Relaxed crystal structures

Ga5As3Se3 (Cm), relaxed in r2SCAN:
{"group": "Cm", "cell": {"a": 6.831, "b": 11.875, "c": 6.863, "beta": 109.61}, "sites": [["Ga", "4b", 0, 0.3414, 0], ["Ga", "2a", 0.5029, 0, 0.4668], ["Ga", "4b", 0.5053, 0.3326, 0.4837], ["As", "2a", 0.3352, 0, 0.0985], ["As", "4b", 0.8857, 0.3343, 0.6171], ["Se", "4b", 0.8837, 0.1607, 0.1062], ["Se", "2a", 0.8863, 0, 0.6219]]}

HgGa2Se3 (C2/m), relaxed in r2SCAN:
{"group": "C2/m", "cell": {"a": 20.846, "b": 3.898, "c": 8.493, "beta": 109.04}, "sites": [["Hg", "4i", 0.4084, 0, 0.5825], ["Ga", "4i", 0.1588, 0, 0.8423], ["Ga", "4i", 0.8149, 0, 0.8556], ["Se", "4i", 0.5859, 0, 0.7146], ["Se", "4i", 0.2468, 0, 0.7077], ["Se", "4i", 0.9204, 0, 0.7952]]}

CdGa2Se3 (C2/m), relaxed in r2SCAN:
{"group": "C2/m", "cell": {"a": 20.412, "b": 3.93, "c": 8.503, "beta": 110.45}, "sites": [["Cd", "4i", 0.4184, 0, 0.5985], ["Ga", "4i", 0.1555, 0, 0.8416], ["Ga", "4i", 0.8151, 0, 0.8538], ["Se", "4i", 0.5812, 0, 0.7078], ["Se", "4i", 0.2442, 0, 0.7062], ["Se", "4i", 0.9225, 0, 0.798]]}
